Relaxed surfaces of Nb3CsBi2BaO12 (Cm)

Miller indices refer to the conventional cell with roughly a = 5.6 Å, b = 5.5 Å, c = 19.1 Å, beta = 98.4°. A slab's termination, or an adsorbate's site, needn't be the most stable one. Unless it was free, the lattice is the bulk crystal's, which may come from another functional.

A (001) slab (1 Ba, 2 Bi, 1 Cs, 3 Nb and 12 O atoms), relaxed in r2SCAN with the first 9 atoms held:
19
Lattice="3.9149 0 0 -0.0417 3.9147 0 0 0 33.6363" pbc="T T F"
O -0.01 1.946 13.259
O 1.927 3.904 13.259
Bi -0.028 3.901 14.29
O 1.925 1.969 16.039
Nb 1.92 1.974 17.779
O 1.768 0.08 18.246
O 3.812 2.145 18.246
Bi 0.27 3.606 20.089
O 1.767 2.125 20.183
O 1.958 0.004 8.531
O 3.89 1.957 8.531
Nb -0.028 3.901 8.823
O -0.033 3.906 10.632
Ba 1.949 1.946 11.464
O 1.83 0.074 22.121
O 3.819 2.084 22.121
Nb 1.903 1.99 22.418
O 1.885 2.008 24.25
Cs 3.877 0.038 25.168
